Relaxed surfaces of Ni4AlSi3 (R3)

Miller indices refer to the conventional cell with roughly a = 6.4 Å, c = 7.8 Å. A slab's termination, or an adsorbate's site, needn't be the most stable one. Unless it was free, the lattice is the bulk crystal's, which may come from another functional.

A (10-11) slab (3 Al, 12 Ni and 9 Si atoms), relaxed in r2SCAN with the first 8 atoms held:
24
Lattice="4.4814 0 0 -0.0715 4.4808 0 0 0 26.0768" pbc="T T F"
Al 3.781 0.689 11.476
Ni 2.804 2.913 11.47
Si 0.6 2.948 12.332
Ni 1.542 0.698 12.417
Ni 3.736 1.665 13.699
Si 2.839 3.856 13.721
Si 1.472 1.595 14.607
Ni 0.579 3.84 14.578
Al 3.772 0.587 6.914
Ni 2.825 2.832 7.216
Si 0.594 2.842 7.512
Ni 1.592 0.601 7.962
Ni 3.863 1.592 9.241
Si 2.935 3.794 9.253
Si 1.563 1.525 10.067
Ni 0.64 3.759 10.127
Ni 2.745 2.996 15.905
Al 3.737 0.76 16.019
Ni 1.52 0.784 16.823
Si 0.551 3.004 16.811
Ni 3.62 1.768 18.227
Si 2.688 3.972 18.422
Ni 0.446 4.008 18.838
Si 1.33 1.748 19.051

A (11-23) slab (6 Al, 24 Ni and 18 Si atoms), relaxed in r2SCAN with the first 16 atoms held:
48
Lattice="4.4814 0 0 0.0715 9.9563 0 0 0 24.6844" pbc="T T F"
Si 1.571 8.859 11.023
Ni 0.674 3.839 11.058
Ni 1.605 1.289 11.209
Al 0.7 6.265 11.227
Si 2.938 4.686 11.39
Ni 3.831 9.636 11.383
Si 3.81 2.05 11.617
Ni 2.939 7.108 11.645
Si 1.571 2.904 13.039
Ni 0.745 7.84 13.074
Al 0.7 0.31 13.243
Ni 1.677 5.291 13.225
Ni 3.831 3.682 13.399
Si 3.01 8.688 13.407
Si 3.881 6.051 13.633
Ni 2.939 1.153 13.662
Si 1.429 0.909 7.019
Al 0.573 8.274 7.072
Ni 1.486 3.242 7.238
Ni 0.535 5.838 7.205
Si 2.827 6.719 7.187
Ni 3.702 1.693 7.432
Si 3.677 3.998 7.391
Ni 2.809 9.078 7.697
Si 1.521 4.876 8.94
Ni 0.632 9.773 9.098
Al 0.615 2.281 9.214
Ni 1.597 7.254 9.208
Si 2.836 0.719 9.338
Ni 3.733 5.634 9.425
Si 3.789 7.962 9.534
Ni 2.86 3.139 9.687
Ni 0.741 1.868 15.049
Si 1.595 6.916 15.138
Ni 1.717 9.23 15.192
Al 0.746 4.293 15.28
Si 2.984 2.745 15.417
Ni 3.892 7.677 15.378
Ni 2.973 5.182 15.637
Si 3.911 0.074 15.662
Ni 0.688 5.862 17.071
Ni 1.687 3.21 17.209
Si 1.546 0.915 17.307
Ni 3.856 1.724 17.313
Ni 2.977 9.101 17.395
Si 2.981 6.782 17.489
Al 0.751 8.288 17.514
Si 3.893 4.022 17.602

A (3-1-21) slab (6 Al, 24 Ni and 18 Si atoms), relaxed in r2SCAN with the first 16 atoms held:
48
Lattice="4.4814 0 0 0.2144 10.0821 0 0 0 24.566" pbc="T T F"
Si 2.938 0.102 10.972
Ni 3.902 5.12 10.99
Si 3.881 2.715 11.226
Ni 3.082 7.828 11.179
Si 1.643 4.366 11.396
Ni 0.888 9.41 11.451
Ni 1.677 1.933 11.59
Al 0.843 6.987 11.603
Ni 3.831 1.106 12.981
Si 3.081 6.17 12.963
Ni 3.01 3.813 13.171
Si 4.024 8.784 13.218
Si 1.571 0.352 13.388
Ni 0.817 5.396 13.442
Al 0.772 2.973 13.594
Ni 1.82 8.001 13.581
Si 3.084 8.05 7.045
Si 3.798 0.625 7.215
Ni 3.927 2.922 7.244
Si 1.65 2.2 7.284
Al 0.872 4.871 7.331
Ni 3.102 5.813 7.355
Ni 0.817 7.328 7.539
Ni 1.814 9.87 7.618
Si 3.013 4.087 8.892
Ni 4.011 9.134 9.058
Ni 2.91 1.738 9.277
Si 3.978 6.72 9.262
Si 1.738 8.341 9.382
Al 0.691 0.951 9.546
Ni 0.767 3.37 9.506
Ni 1.753 5.889 9.616
Ni 3.976 7.204 14.916
Si 3.017 2.11 15.007
Ni 3.159 9.864 15.098
Si 3.987 4.781 15.236
Ni 0.736 1.372 15.385
Si 1.709 6.422 15.383
Ni 1.789 3.979 15.538
Al 0.906 9.033 15.655
Ni 3.966 3.149 16.879
Ni 3.109 5.879 17.033
Si 3.175 8.174 17.172
Si 3.946 0.753 17.329
Ni 0.889 7.368 17.319
Ni 1.749 0.045 17.409
Si 1.703 2.378 17.403
Al 0.895 4.979 17.68

A (01-12) slab (4 Al, 16 Ni and 12 Si atoms), relaxed in r2SCAN with the first 11 atoms held:
32
Lattice="4.4814 0 0 0 6.2869 0 0 0 26.4013" pbc="T T F"
Ni 1.614 2.479 10.85
Ni 0.722 0 11.412
Ni 2.876 4.707 11.764
Ni 3.808 2.244 12.438
Si 0.672 4.118 12.394
Si 1.543 1.548 13.025
Al 3.781 0 13.376
Si 2.91 3.765 14.015
Ni 1.542 5.623 14.043
Ni 0.651 3.143 14.605
Ni 2.804 1.564 14.957
Al 4 6 6.971
Si 3.005 3.665 7.649
Ni 1.763 5.578 7.775
Ni 0.728 3.178 8.308
Ni 3.024 1.521 8.51
Si 0.814 0.997 9.012
Ni 3.901 5.418 9.35
Si 1.617 4.674 9.837
Al 3.842 3.119 10.185
Si 2.971 0.624 10.801
Si 0.592 0.961 15.585
Ni 3.727 5.408 15.648
Si 1.46 4.706 16.224
Al 3.718 3.155 16.561
Ni 1.488 2.453 17.072
Si 2.879 0.617 17.394
Ni 0.61 0.03 17.838
Ni 2.747 4.729 18.069
Ni 3.794 2.239 18.73
Si 0.558 4.166 18.737
Si 1.54 1.858 19.354
